Relaxed point defects in Ta3Rb3W13S32 (P-6)

Each is one defect in a periodic cell, named by the atoms that it adds and removes. Nearby atoms may have rearranged, and its site needn't be the most stable one. Unless it was free, the lattice is the bulk crystal's, which may come from another functional.

Ta in place of one Rb atom (Rb5S64Ta7W26, charge -3, atomic moments summing to 0.5 μB), relaxed in r2SCAN+rVV10:
102
Lattice="6.4052 -11.0941 0 -6.4052 -11.0941 0 0 0 -17.0843" pbc="T T T"
W 0.012 -22.115 -17.073
Ta -1.603 -19.401 -17.064
W 1.558 -19.42 -17.062
W 0.018 -16.607 -17.07
W -4.721 -13.888 -17.061
W 1.561 -13.84 -17.058
W 0.013 -11.002 -17.058
W -1.53 -8.341 -17.059
W 1.577 -8.301 -17.059
W -3.206 -5.566 -17.059
W 0.005 -5.561 -17.08
W 3.183 -5.517 -17.058
Ta -1.586 -2.756 -17.071
W -1.654 -13.909 -17.05
Ta -3.209 -11.085 -16.852
S 0.034 -20.342 -15.472
S 1.587 -17.564 -15.516
S -1.601 -17.502 -15.511
S -3.202 -14.791 -15.455
S -0.014 -14.787 -15.503
S 3.164 -14.801 -15.517
S 1.597 -11.992 -15.517
S 4.799 -11.948 -15.525
S 3.156 -9.252 -15.512
S 0.002 -9.225 -15.455
S -1.585 -6.468 -15.521
S 1.595 -6.463 -15.51
S 0.055 -3.728 -15.525
S -4.914 -12.087 -15.168
S -1.495 -12.076 -15.177
S -3.194 -9.109 -15.181
Ta -3.208 -11.086 -14.021
Rb -1.593 -19.371 -12.866
Rb -1.534 -2.791 -12.886
S -4.823 -12.042 -10.172
S -1.584 -12.039 -10.179
S -3.198 -9.223 -10.174
S 0.038 -20.36 -10.136
S 1.596 -17.568 -10.141
S -1.609 -17.525 -10.129
S -3.206 -14.798 -10.144
S -0.003 -14.798 -10.149
S 3.163 -14.82 -10.14
S 1.597 -12.028 -10.144
S 4.795 -11.982 -10.136
S -0.012 -9.25 -10.144
S 3.154 -9.26 -10.136
S -1.599 -6.473 -10.141
S 1.596 -6.484 -10.135
S 0.034 -3.734 -10.136
W 0.014 -16.625 -8.583
W -4.789 -13.868 -8.583
W -1.598 -13.882 -8.597
W 1.572 -13.865 -8.587
W -6.387 -11.106 -8.578
Ta -3.205 -11.102 -8.599
W 0 -11.103 -8.596
W 3.171 -11.099 -8.576
W -4.79 -8.307 -8.586
W -1.601 -8.319 -8.592
W 1.577 -8.317 -8.578
Ta 4.799 -8.327 -8.572
W -3.209 -5.572 -8.584
W 0.002 -5.574 -8.578
W 3.177 -5.54 -8.576
Ta -1.603 -2.78 -8.577
S 0.043 -20.358 -7.013
S 1.596 -17.57 -7.03
S -1.604 -17.52 -7.024
S -3.198 -14.79 -7.031
S -0.008 -14.792 -7.031
S 3.156 -14.822 -7.026
S -4.823 -12.046 -7.005
S -1.57 -12.046 -7.031
S 1.585 -12.028 -7.032
S 4.794 -11.985 -7.015
S -0.018 -9.258 -7.036
S 3.151 -9.261 -7.013
S -3.194 -9.215 -7.024
S -1.602 -6.481 -7.031
S 1.595 -6.484 -7.021
S 0.035 -3.732 -7.018
Rb -3.068 -11.072 -4.182
Rb 4.731 -8.222 -4.225
Rb -1.646 -2.883 -4.212
S 0.029 -20.331 -1.562
S 4.808 -11.967 -1.555
S 1.606 -17.567 -1.528
S -1.602 -17.499 -1.534
S -3.197 -14.794 -1.544
S -0.014 -14.764 -1.529
S 3.153 -14.806 -1.523
S 1.576 -12.013 -1.535
S 0.008 -9.222 -1.548
S 3.153 -9.242 -1.546
S -1.61 -6.477 -1.53
S 1.604 -6.467 -1.538
S 0.052 -3.705 -1.542
S -4.769 -11.999 -1.446
S -1.618 -12 -1.413
S -3.191 -9.262 -1.43
W 3.176 -11.085 0.001

Ta in place of one S atom (Rb6S63Ta7W26, charge -1), loosely relaxed in r2SCAN+rVV10:
102
Lattice="6.4052 -11.0941 0 -6.4052 -11.0941 0 0 0 -17.0843" pbc="T T T"
W 0.035 -16.608 -17.066
W -1.554 -13.869 -17.059
W -4.728 -13.85 -17.064
W -6.355 -11.055 -17.062
Ta -3.17 -11.068 -17.067
W -4.767 -8.265 -17.054
W 1.505 -8.348 -17.077
Ta 4.784 -8.32 -17.038
W 3.177 -5.531 -17.046
S 3.195 -14.794 -15.568
S 0.064 -20.32 -15.482
S -1.597 -17.502 -15.5
S 1.641 -17.509 -15.526
S -3.162 -14.777 -15.493
S 0.063 -14.774 -15.527
S -4.796 -12.019 -15.504
S -1.473 -11.951 -15.505
S 1.689 -12.048 -15.524
S 4.838 -11.966 -15.525
Ta -0.509 -9.543 -15.522
S 3.065 -9.305 -15.516
S -3.073 -9.161 -15.493
S 1.53 -6.519 -15.524
S -1.572 -6.372 -15.532
S 0.074 -3.698 -15.536
Rb 4.683 -8.264 -12.873
Rb -1.655 -2.89 -12.879
Rb -3.243 -11.186 -12.822
S 0.021 -20.36 -10.114
S 1.584 -17.571 -10.109
S -1.615 -17.525 -10.105
S -3.213 -14.8 -10.107
S -0.014 -14.802 -10.112
S 3.146 -14.826 -10.105
S -4.854 -12.058 -10.103
S -1.571 -12.053 -10.108
S 1.588 -12.034 -10.11
S 4.781 -11.992 -10.111
S -0.018 -9.253 -10.11
S 3.142 -9.271 -10.109
S -3.207 -9.21 -10.114
S -1.61 -6.476 -10.108
S 1.589 -6.486 -10.106
S 0.023 -3.739 -10.108
W 1.591 -19.399 -8.553
W 0.007 -16.629 -8.552
W -1.607 -13.902 -8.552
W 1.561 -13.868 -8.551
Ta -3.213 -11.102 -8.551
W 0.01 -11.096 -8.554
W -1.598 -8.314 -8.556
W 1.567 -8.322 -8.552
Ta 4.787 -8.326 -8.551
W -3.22 -5.578 -8.552
W -0.01 -5.577 -8.552
W 3.173 -5.54 -8.551
Ta 4.789 -13.88 -8.549
W 3.165 -11.11 -8.55
W 6.389 -11.1 -8.546
W 1.606 -2.799 -8.546
S 0.022 -20.355 -6.985
S 1.585 -17.572 -6.996
S -1.615 -17.525 -6.997
S -3.209 -14.802 -6.993
S -0.014 -14.802 -6.991
S 3.145 -14.828 -6.996
S -4.845 -12.053 -6.984
S -1.57 -12.053 -6.999
S 1.585 -12.033 -6.994
S 4.779 -11.992 -6.986
S -0.02 -9.253 -6.999
S 3.141 -9.269 -6.991
S -3.206 -9.206 -6.997
S -1.611 -6.48 -6.998
S 1.588 -6.487 -6.998
S 0.022 -3.742 -6.991
Rb -3.067 -11.043 -4.229
Rb 4.692 -8.234 -4.195
Rb -1.624 -2.871 -4.225
S 1.781 -12.07 -1.739
S -1.548 -6.291 -1.726
S 1.596 -17.549 -1.551
S 0.009 -14.797 -1.556
S 3.202 -14.793 -1.579
S -1.576 -12.068 -1.575
S 4.88 -11.942 -1.571
S -0.058 -9.275 -1.554
S -3.226 -9.188 -1.574
S 0.113 -3.672 -1.566
S 0.046 -20.301 -1.522
S -1.609 -17.518 -1.501
S -3.152 -14.797 -1.52
S -4.787 -12.012 -1.542
S 3.143 -9.252 -1.535
S 1.61 -6.487 -1.537
W 0.185 -11.279 -0.137
W -1.66 -8.076 -0.127
W 1.633 -13.829 -0.04
W 3.221 -11.133 -0.028
W -3.157 -5.53 -0.038
W 0.004 -5.518 -0.032
Ta -1.552 -2.745 -0.02

W in place of one Rb atom (Rb5S64Ta6W27, charge +1), loosely relaxed in r2SCAN+rVV10:
102
Lattice="6.4052 -11.0941 0 -6.4052 -11.0941 0 0 0 -17.0843" pbc="T T T"
W 1.599 -19.407 -16.999
W 0.01 -16.629 -17.008
W -1.608 -13.898 -16.986
W 1.558 -13.871 -17.007
Ta 4.789 -13.885 -17.019
Ta -3.213 -11.105 -16.994
W 0.003 -11.102 -16.985
W 3.163 -11.116 -17.02
W -1.603 -8.323 -16.988
W 1.563 -8.325 -17.012
Ta 4.787 -8.331 -17.02
W -3.222 -5.585 -17.008
W -0.01 -5.583 -17.012
W 3.169 -5.538 -17.012
W 1.61 -2.792 -17.004
W -0.005 -0.015 -17.016
S 0.024 -20.37 -15.46
S -1.616 -17.522 -15.47
S 3.142 -14.833 -15.465
S 4.782 -11.99 -15.465
S 3.139 -9.279 -15.466
S 1.587 -6.491 -15.458
S 0.027 -3.745 -15.463
S 1.585 -17.576 -15.448
S -3.217 -14.805 -15.445
S -0.01 -14.806 -15.44
S -4.838 -12.049 -15.43
S -1.591 -12.044 -15.416
S 1.594 -12.039 -15.446
S -0.015 -9.253 -15.442
S -3.209 -9.232 -15.419
S -1.61 -6.477 -15.448
Rb 4.757 -8.267 -12.885
Rb -1.625 -2.846 -12.885
W -3.18 -11.087 -11.588
S 0.047 -20.345 -10.224
S 1.602 -17.56 -10.219
S -1.591 -17.511 -10.204
S -3.186 -14.792 -10.23
S 0.007 -14.793 -10.225
S 3.166 -14.816 -10.215
S -4.778 -12.011 -10.223
S -1.59 -12.012 -10.221
S 1.616 -12.016 -10.22
S 4.808 -11.968 -10.215
S 3.165 -9.258 -10.208
S -3.184 -9.245 -10.22
S 0.014 -9.235 -10.23
S -1.58 -6.464 -10.22
S 1.615 -6.473 -10.212
S 0.058 -3.727 -10.217
Ta -1.591 -19.408 -8.653
W 1.606 -19.399 -8.664
W -3.207 -16.616 -8.659
W 0.029 -16.616 -8.66
W -4.752 -13.876 -8.667
W -1.599 -13.89 -8.672
W 1.582 -13.854 -8.667
W -6.382 -11.07 -8.661
W 0.028 -11.065 -8.674
W 3.191 -11.093 -8.654
W -1.56 -8.315 -8.671
W 1.591 -8.308 -8.658
W -3.196 -5.567 -8.668
W 0.018 -5.563 -8.662
Ta -1.588 -2.772 -8.665
Ta -3.186 -11.087 -8.561
S 0.048 -20.344 -7.081
S 1.611 -17.556 -7.111
S -1.589 -17.511 -7.101
S -3.184 -14.785 -7.097
S 0.01 -14.785 -7.109
S 3.171 -14.812 -7.113
S -4.838 -12.052 -7.068
S -1.521 -12.051 -7.083
S 1.609 -12.021 -7.11
S 4.808 -11.983 -7.098
S 3.167 -9.256 -7.092
S -3.177 -9.168 -7.075
S 0.006 -9.241 -7.101
S -1.586 -6.464 -7.116
S 1.612 -6.471 -7.106
S 0.048 -3.722 -7.106
Rb -3.036 -11.055 -4.192
Rb 4.675 -8.202 -4.209
Rb -1.651 -2.953 -4.214
S 0.032 -20.361 -1.494
S 1.585 -17.58 -1.476
S -1.613 -17.519 -1.48
S -3.205 -14.794 -1.473
S -0.021 -14.799 -1.475
S 3.138 -14.835 -1.481
S -4.837 -12.057 -1.492
S -1.568 -12.057 -1.458
S 1.572 -12.036 -1.477
S 4.783 -11.997 -1.5
S -0.03 -9.263 -1.464
S 3.136 -9.274 -1.492
S -3.202 -9.212 -1.47
S -1.612 -6.492 -1.472
S 1.587 -6.491 -1.482
S 0.031 -3.744 -1.486

W in place of one Rb atom (Rb5S64Ta6W27, charge -1, atomic moments summing to 1.6 μB), loosely relaxed in r2SCAN+rVV10:
102
Lattice="6.4052 -11.0941 0 -6.4052 -11.0941 0 0 0 -17.0843" pbc="T T T"
Ta -1.594 -19.413 -17.058
W -3.208 -16.629 -17.07
W 0.027 -16.616 -17.06
W -4.754 -13.911 -17.072
W 1.577 -13.857 -17.058
W 0.024 -11.063 -17.052
W 3.184 -11.101 -17.069
W -1.539 -8.315 -17.072
W 1.594 -8.316 -17.072
W -3.197 -5.575 -17.065
Ta -1.587 -2.778 -17.071
W 1.599 -19.4 -17.028
W -1.61 -13.899 -17.046
W -6.396 -11.079 -17.032
Ta -3.189 -11.091 -16.979
S 0.038 -20.35 -15.474
S -1.595 -17.513 -15.509
S 1.6 -17.545 -15.497
S -3.193 -14.807 -15.491
S 0.003 -14.792 -15.496
S 3.172 -14.819 -15.514
S 1.604 -12.019 -15.506
S 4.782 -11.984 -15.502
S 3.161 -9.262 -15.508
S 0.015 -9.238 -15.494
S -1.564 -6.46 -15.531
S 1.608 -6.479 -15.527
S 0.048 -3.761 -15.531
S -1.545 -12.049 -15.371
S -4.965 -12.189 -15.299
S -3.136 -9.03 -15.311
W -3.316 -11.039 -14.257
Rb -1.606 -19.364 -12.811
Rb -1.563 -2.836 -12.826
S 0.037 -20.354 -10.114
S 1.596 -17.564 -10.119
S -1.606 -17.516 -10.109
S -3.203 -14.791 -10.118
S -0.003 -14.792 -10.126
S 3.159 -14.817 -10.118
S -4.828 -12.042 -10.134
S -1.574 -12.036 -10.14
S 1.598 -12.023 -10.122
S 4.794 -11.98 -10.118
S 3.153 -9.26 -10.114
S -3.195 -9.212 -10.139
S -0.008 -9.242 -10.119
S -1.599 -6.469 -10.117
S 1.599 -6.477 -10.11
S 0.037 -3.731 -10.113
W 1.611 -19.393 -8.565
W 0.019 -16.618 -8.562
W -4.786 -13.875 -8.561
W -1.597 -13.885 -8.572
W 1.572 -13.859 -8.565
W -6.401 -11.097 -8.558
Ta -3.202 -11.092 -8.572
W 0.013 -11.09 -8.572
W 3.176 -11.101 -8.558
W -1.593 -8.31 -8.569
W 1.577 -8.313 -8.558
Ta 4.8 -8.318 -8.554
W -3.21 -5.568 -8.564
W 0 -5.569 -8.557
W 3.182 -5.528 -8.557
Ta -1.604 -2.777 -8.558
S 0.041 -20.351 -6.996
S 1.597 -17.564 -7.008
S -1.602 -17.512 -7.005
S -3.197 -14.786 -7.007
S -0.005 -14.788 -7.007
S 3.153 -14.818 -7.008
S -4.829 -12.043 -6.994
S -1.561 -12.042 -7.014
S 1.591 -12.024 -7.008
S 4.793 -11.982 -6.995
S 3.151 -9.261 -6.997
S -3.193 -9.202 -7.005
S -0.014 -9.248 -7.012
S -1.603 -6.473 -7.009
S 1.598 -6.478 -7.003
S 0.035 -3.73 -6.999
Rb 4.747 -8.235 -4.26
Rb -1.654 -2.878 -4.26
Rb -3.079 -11.076 -4.247
S -1.599 -6.476 -1.552
S 1.622 -6.485 -1.554
S 0.046 -3.723 -1.56
S 0.056 -20.356 -1.521
S 1.606 -17.581 -1.521
S -1.584 -17.518 -1.533
S -3.18 -14.798 -1.544
S 0.001 -14.782 -1.529
S 3.16 -14.818 -1.531
S -4.798 -12.024 -1.483
S -1.577 -12.03 -1.483
S 1.597 -12.027 -1.531
S 4.819 -11.976 -1.536
S 0.011 -9.25 -1.545
S 3.172 -9.264 -1.544
S -3.192 -9.229 -1.478
W 0.018 -5.574 -0.013

W in place of one Rb atom (Rb5S64Ta6W27, charge -3, atomic moments summing to 2.9 μB), relaxed in r2SCAN+rVV10:
102
Lattice="6.4052 -11.0941 0 -6.4052 -11.0941 0 0 0 -17.0843" pbc="T T T"
W 1.588 -19.395 -17.073
W 3.162 -16.66 -17.072
W -0.019 -16.62 -17.073
W -1.628 -13.874 -17.06
W 1.542 -13.862 -17.068
Ta 4.769 -13.869 -17.079
Ta -3.234 -11.096 -17.06
W -0.033 -11.101 -17.059
W 3.14 -11.096 -17.078
W 6.387 -11.102 -17.081
W -1.632 -8.317 -17.065
W 1.543 -8.309 -17.078
W -0.03 -5.571 -17.079
W 3.146 -5.536 -17.08
W 1.586 -2.775 -17.076
S 0.01 -20.356 -15.527
S 1.563 -17.564 -15.515
S -1.641 -17.521 -15.526
S -3.236 -14.791 -15.515
S -0.035 -14.793 -15.505
S 3.132 -14.815 -15.513
S -4.856 -12.041 -15.496
S -1.615 -12.033 -15.478
S 1.565 -12.024 -15.511
S 4.763 -11.977 -15.52
S 3.123 -9.254 -15.519
S -3.228 -9.218 -15.487
S -0.045 -9.248 -15.511
S -1.632 -6.47 -15.517
S 1.565 -6.477 -15.52
S 0.004 -3.731 -15.524
Rb -1.544 -19.392 -12.787
Rb -1.506 -2.798 -12.776
W -3.235 -11.077 -11.5
S -4.871 -12.158 -10.342
S -1.537 -12.056 -10.298
S -3.116 -9.108 -10.322
S -3.176 -14.809 -10.153
S 0.03 -9.244 -10.155
S 0.076 -20.367 -10.147
S 1.624 -17.563 -10.132
S -1.57 -17.525 -10.122
S 0.016 -14.797 -10.14
S 3.191 -14.819 -10.122
S 1.625 -12.022 -10.136
S 4.82 -11.983 -10.123
S 3.189 -9.267 -10.127
S -1.554 -6.459 -10.122
S 1.631 -6.486 -10.117
S 0.069 -3.757 -10.11
Ta -3.194 -11.089 -8.663
Ta -1.568 -19.424 -8.569
W -3.189 -16.634 -8.568
W 0.049 -16.619 -8.571
W -4.734 -13.903 -8.57
W -1.602 -13.908 -8.584
W 1.593 -13.859 -8.58
W -6.353 -11.103 -8.58
W 0.036 -11.07 -8.593
W 3.201 -11.107 -8.564
W -4.756 -8.319 -8.59
W -1.538 -8.317 -8.586
W 1.611 -8.323 -8.57
W -3.178 -5.576 -8.574
W 0.035 -5.579 -8.551
Ta -1.566 -2.78 -8.563
S -1.567 -12.03 -7.081
S -3.154 -9.237 -7.059
S 0.085 -20.365 -7.015
S 1.629 -17.585 -7.026
S -1.564 -17.522 -7.017
S -3.168 -14.806 -7.007
S 0.019 -14.783 -7.02
S 3.177 -14.821 -7.023
S -4.773 -12.043 -7.042
S 1.609 -12.03 -7.022
S 4.834 -11.98 -7.006
S 0.022 -9.255 -7.02
S 3.188 -9.267 -7.008
S -1.578 -6.484 -7.01
S 1.636 -6.492 -7.006
S 0.067 -3.732 -6.995
Rb -1.634 -19.347 -4.33
Rb -3.074 -11.083 -4.344
Rb -1.645 -2.874 -4.328
S 0.013 -20.352 -1.558
S -4.856 -12.044 -1.566
S 4.76 -11.98 -1.558
S 3.118 -9.257 -1.558
S -3.224 -9.209 -1.552
S 1.564 -6.479 -1.553
S 0.003 -3.729 -1.553
S 1.563 -17.562 -1.544
S -1.636 -17.516 -1.549
S -3.226 -14.786 -1.543
S -0.039 -14.787 -1.541
S 3.123 -14.817 -1.546
S -1.598 -12.042 -1.543
S 1.555 -12.024 -1.54
S -0.05 -9.256 -1.536
S -1.636 -6.477 -1.541
Ta 4.767 -8.321 0

W in place of one Rb atom (Rb5S64Ta6W27, charge -2, atomic moments summing to 2.2 μB), loosely relaxed in r2SCAN+rVV10:
102
Lattice="6.4052 -11.0941 0 -6.4052 -11.0941 0 0 0 -17.0843" pbc="T T T"
W 1.578 -19.395 -17.076
W 3.16 -16.66 -17.075
W -0.019 -16.62 -17.076
W -1.633 -13.886 -17.066
W 1.538 -13.86 -17.072
Ta 4.766 -13.871 -17.082
Ta -3.239 -11.093 -17.068
W -0.024 -11.091 -17.067
W 3.14 -11.099 -17.082
W -1.631 -8.312 -17.072
W 1.542 -8.315 -17.082
W 1.584 -2.78 -17.081
S 0.004 -20.357 -15.529
S 1.561 -17.565 -15.52
S -1.642 -17.52 -15.528
S -3.24 -14.792 -15.52
S -0.039 -14.793 -15.511
S 3.128 -14.815 -15.517
S -4.863 -12.042 -15.506
S -1.612 -12.036 -15.498
S 1.562 -12.023 -15.517
S 4.759 -11.98 -15.522
S 3.121 -9.259 -15.523
S -3.231 -9.214 -15.5
S -0.045 -9.243 -15.52
S -1.636 -6.471 -15.523
S 1.562 -6.479 -15.529
S 0.002 -3.733 -15.529
Rb -1.562 -19.391 -12.792
Rb -1.512 -2.814 -12.778
W -3.321 -11.042 -11.41
S -4.919 -12.209 -10.332
S -1.552 -12.048 -10.285
S -3.101 -9.068 -10.3
S 0.089 -20.367 -10.16
S -1.565 -17.526 -10.126
S 1.633 -17.546 -10.142
S -3.171 -14.816 -10.147
S 0.022 -14.791 -10.143
S 3.196 -14.818 -10.121
S 1.618 -12.017 -10.127
S 4.811 -11.989 -10.128
S 3.193 -9.27 -10.125
S 0.038 -9.24 -10.141
S -1.54 -6.464 -10.105
S 1.634 -6.488 -10.11
S 0.072 -3.77 -10.103
Ta -1.554 -19.428 -8.578
W -3.182 -16.64 -8.566
W 0.055 -16.616 -8.579
W -4.731 -13.923 -8.56
W -1.595 -13.909 -8.587
W 1.596 -13.858 -8.578
W -6.347 -11.112 -8.603
Ta -3.204 -11.074 -8.644
W 0.038 -11.06 -8.578
W 3.205 -11.109 -8.564
W -4.742 -8.304 -8.611
W -1.517 -8.314 -8.56
W 1.622 -8.322 -8.562
W -3.172 -5.573 -8.571
Ta -1.562 -2.784 -8.561
W 0.043 -5.581 -8.538
S -1.566 -12.034 -7.076
S 0.102 -20.371 -7.034
S 1.633 -17.582 -7.031
S -1.551 -17.529 -7.024
S -3.154 -14.811 -7.006
S 0.023 -14.785 -7.022
S 3.18 -14.819 -7.021
S -4.775 -12.051 -7.043
S 1.614 -12.03 -7.018
S 4.846 -11.979 -7.014
S 0.04 -9.253 -7.003
S 3.204 -9.27 -7.01
S -3.154 -9.223 -7.049
S -1.574 -6.476 -6.997
S 1.649 -6.494 -6.996
S 0.069 -3.733 -6.986
Rb -1.625 -19.344 -4.333
Rb -3.076 -11.083 -4.341
Rb -1.65 -2.871 -4.326
S 0.007 -20.353 -1.56
S -1.638 -17.515 -1.552
S -4.863 -12.044 -1.567
S 4.756 -11.983 -1.562
S 3.118 -9.26 -1.561
S -3.229 -9.205 -1.554
S 1.562 -6.479 -1.552
S 0 -3.731 -1.557
S 1.561 -17.564 -1.546
S -3.232 -14.787 -1.549
S -0.041 -14.789 -1.546
S 3.119 -14.817 -1.549
S -1.598 -12.044 -1.54
S 1.555 -12.025 -1.545
S -0.05 -9.249 -1.543
S -1.64 -6.474 -1.547
W 6.376 -11.101 0
Ta 4.764 -8.32 -0.002
W -0.036 -5.571 0.001
W 3.147 -5.53 0.002

W in place of one Rb atom (Rb5S64Ta6W27, charge -4, atomic moments summing to 2.2 μB), loosely relaxed in r2SCAN+rVV10:
102
Lattice="6.4052 -11.0941 0 -6.4052 -11.0941 0 0 0 -17.0843" pbc="T T T"
W -0.01 -16.614 -17.08
W -1.623 -13.882 -17.07
W 1.523 -13.793 -17.075
Ta -3.223 -11.085 -17.075
W 0.02 -11.126 -17.072
W -1.628 -8.263 -17.079
W -3.178 -5.629 -17.079
S 0.017 -20.357 -15.534
S 1.571 -17.562 -15.525
S -1.631 -17.517 -15.532
S -3.23 -14.79 -15.521
S -0.032 -14.789 -15.515
S 3.117 -14.832 -15.539
S -4.849 -12.036 -15.515
S -1.602 -12.031 -15.501
S 1.591 -12.004 -15.477
S 4.769 -11.984 -15.529
S -0.044 -9.25 -15.538
S 3.135 -9.255 -15.526
S -3.219 -9.207 -15.507
S -1.595 -6.468 -15.479
S 1.571 -6.481 -15.534
S 0.009 -3.729 -15.534
Rb -1.521 -19.398 -12.795
Rb -1.529 -2.807 -12.79
W -3.242 -11.093 -11.452
S -4.905 -12.117 -10.382
S -1.507 -12.089 -10.357
S -3.182 -9.138 -10.335
S -3.178 -14.804 -10.155
S 0.069 -20.366 -10.14
S 1.613 -17.57 -10.116
S -1.578 -17.526 -10.116
S 0.014 -14.803 -10.129
S 3.189 -14.816 -10.111
S 1.615 -12.018 -10.113
S 4.818 -11.971 -10.104
S 0.013 -9.252 -10.149
S 3.181 -9.269 -10.116
S -1.565 -6.481 -10.107
S 1.617 -6.484 -10.114
S 0.074 -3.748 -10.102
Ta -3.21 -11.088 -8.674
Ta -1.575 -19.424 -8.56
W -3.201 -16.634 -8.566
W 0.041 -16.62 -8.56
W -4.715 -13.901 -8.556
W -1.607 -13.925 -8.573
W 1.587 -13.86 -8.566
W -6.361 -11.072 -8.556
W 0.032 -11.056 -8.565
W -4.788 -8.324 -8.572
W -1.541 -8.341 -8.563
W 1.599 -8.321 -8.565
W -3.183 -5.577 -8.566
Ta -1.565 -2.776 -8.554
W 3.195 -11.106 -8.545
W 0.026 -5.579 -8.545
S -1.585 -12.035 -7.086
S -3.169 -9.247 -7.053
S 0.065 -20.356 -6.987
S 1.628 -17.575 -7.012
S -1.576 -17.522 -7.011
S -3.173 -14.813 -6.999
S 0.016 -14.787 -7.004
S 3.177 -14.822 -7.017
S -4.773 -12.041 -7.038
S 1.603 -12.034 -7.003
S 4.826 -11.987 -6.988
S 3.177 -9.263 -6.998
S 0.02 -9.247 -7.002
S -1.588 -6.487 -7.007
S 1.626 -6.489 -7.002
S 0.065 -3.728 -6.992
Rb -3.07 -11.082 -4.328
Rb 4.757 -8.244 -4.311
Rb -1.676 -2.903 -4.303
S 0.018 -20.352 -1.57
S 1.57 -17.558 -1.551
S -1.627 -17.51 -1.555
S -3.221 -14.785 -1.555
S -4.85 -12.04 -1.571
S 1.584 -12.008 -1.594
S 4.764 -11.988 -1.566
S 3.13 -9.258 -1.564
S -3.216 -9.198 -1.563
S -1.601 -6.469 -1.602
S 1.571 -6.482 -1.556
S 0.006 -3.727 -1.56
S -0.033 -14.784 -1.548
S 3.107 -14.834 -1.532
S -1.587 -12.041 -1.547
S -0.047 -9.257 -1.535
W 1.588 -19.392 0.001
Ta 4.768 -13.876 -0.002
W 3.144 -11.101 -0.002
W 6.386 -11.1 -0.007
W 1.553 -8.316 -0.002
Ta 4.778 -8.318 -0.007
W -0.033 -5.577 -0.004
W 3.155 -5.53 -0.002
W 1.596 -2.778 -0.002

W in place of one S atom (Rb6S63Ta6W27, charge +2), loosely relaxed in r2SCAN+rVV10:
102
Lattice="6.4052 -11.0941 0 -6.4052 -11.0941 0 0 0 -17.0843" pbc="T T T"
W 1.58 -13.861 -17.056
Ta -3.217 -11.105 -17.056
W 3.2 -11.113 -17.07
W -3.201 -5.566 -17.056
W 0.022 -16.622 -17.034
W -4.776 -13.877 -17.042
W -1.588 -13.882 -17.04
W -6.4 -11.084 -17.034
W -4.783 -8.299 -17.03
Ta 4.79 -8.323 -17.026
W 3.184 -5.525 -17.046
Ta -1.599 -2.772 -17.046
S 0.045 -20.346 -15.467
S 1.613 -17.559 -15.482
S -1.611 -17.512 -15.482
S -3.192 -14.788 -15.482
S 0.007 -14.787 -15.482
S 3.161 -14.819 -15.497
S -4.834 -12.047 -15.479
S -1.534 -11.991 -15.504
S 1.608 -12 -15.521
S 4.797 -11.98 -15.483
W -0.027 -9.268 -15.459
S 3.074 -9.282 -15.495
S -3.109 -9.211 -15.492
S -1.555 -6.474 -15.528
S 1.561 -6.493 -15.526
S 0.04 -3.726 -15.496
Rb -1.629 -19.324 -12.727
Rb -3.222 -11.174 -12.709
Rb -1.646 -2.878 -12.728
S 0.04 -20.356 -10.096
S 1.595 -17.565 -10.098
S -1.603 -17.509 -10.086
S -3.201 -14.791 -10.096
S -0.002 -14.794 -10.102
S 3.151 -14.823 -10.086
S -4.846 -12.054 -10.087
S -1.555 -12.048 -10.092
S 1.601 -12.026 -10.1
S 4.793 -11.98 -10.095
S 3.152 -9.263 -10.096
S -3.194 -9.199 -10.099
S -0.008 -9.245 -10.101
S -1.598 -6.467 -10.097
S 1.601 -6.479 -10.096
S 0.038 -3.736 -10.089
W 1.605 -19.39 -8.54
W 0.022 -16.618 -8.541
W -4.786 -13.889 -8.533
W -1.594 -13.897 -8.541
W 1.568 -13.86 -8.541
Ta 4.801 -13.871 -8.536
Ta -3.202 -11.094 -8.539
W 0.026 -11.087 -8.545
W 3.174 -11.102 -8.539
W 6.401 -11.094 -8.531
W -1.584 -8.303 -8.545
W 1.576 -8.314 -8.544
Ta 4.801 -8.318 -8.539
W -3.212 -5.576 -8.541
W 0.005 -5.575 -8.54
W 3.181 -5.526 -8.54
S 0.039 -20.349 -6.976
S 1.595 -17.565 -6.983
S -1.603 -17.51 -6.994
S -3.196 -14.793 -6.98
S -0.002 -14.793 -6.98
S 3.149 -14.824 -6.992
S -4.836 -12.05 -6.974
S -1.552 -12.047 -6.994
S 1.597 -12.025 -6.984
S 4.788 -11.981 -6.974
S 3.15 -9.261 -6.985
S -3.191 -9.196 -6.988
S -0.009 -9.245 -6.99
S -1.599 -6.471 -6.987
S 1.601 -6.482 -6.987
S 0.035 -3.739 -6.981
Rb -1.657 -19.304 -4.323
Rb -3.102 -11.085 -4.339
Rb -1.658 -2.888 -4.325
S -0.004 -9.242 -1.677
S 1.662 -12.051 -1.568
S -1.589 -6.402 -1.573
S 1.605 -6.422 -1.559
S 0.037 -20.337 -1.501
S 1.597 -17.57 -1.507
S -1.6 -17.525 -1.495
S -3.186 -14.787 -1.509
S -0.003 -14.798 -1.515
S 3.161 -14.819 -1.517
S -1.597 -12.053 -1.538
S -4.845 -12.045 -1.521
S 4.827 -11.985 -1.527
S 3.192 -9.281 -1.545
S -3.219 -9.227 -1.538
S 0.045 -3.689 -1.533
W 0.049 -11.08 -0.056
W -1.56 -8.28 -0.059
W 1.545 -8.317 -0.052
W 0.008 -5.535 -0.002
